Relaxed surfaces of La8BiSP6 (Fm-3m)

Miller indices refer to the conventional cell with roughly a = 12.1 Å. A slab's termination, or an adsorbate's site, needn't be the most stable one. Unless it was free, the lattice is the bulk crystal's, which may come from another functional.

A (100) slab (2 Bi, 16 La, 12 P and 2 S atoms), relaxed in PBEsol with the first 16 atoms held:
32
Lattice="8.5278 0 0 0 8.5278 0 0 0 24.7706" pbc="T T F"
Bi 0 0 10.921
P 4.264 0 10.921
La 2.192 2.192 10.921
La 6.335 2.192 10.921
P 0 4.264 10.921
S 4.264 4.264 10.921
La 2.192 6.335 10.921
La 6.335 6.335 10.921
La 4.264 0 13.936
P 2.132 2.132 13.936
P 6.396 2.132 13.936
La 0 4.264 13.936
La 4.264 4.264 13.85
P 2.132 6.396 13.936
P 6.396 6.396 13.936
La 0 0 14.021
La 0 0 7.813
La 4.264 0 8.044
P 2.143 2.143 7.967
P 6.384 2.143 7.967
La 0 4.264 8.044
La 4.264 4.264 7.967
P 2.143 6.384 7.967
P 6.384 6.384 7.967
La 2.08 2.08 16.808
La 6.448 2.08 16.808
La 2.08 6.448 16.808
La 6.448 6.448 16.808
P 4.264 0 16.863
P 0 4.264 16.863
S 0 0 16.964
Bi 4.264 4.264 17.376
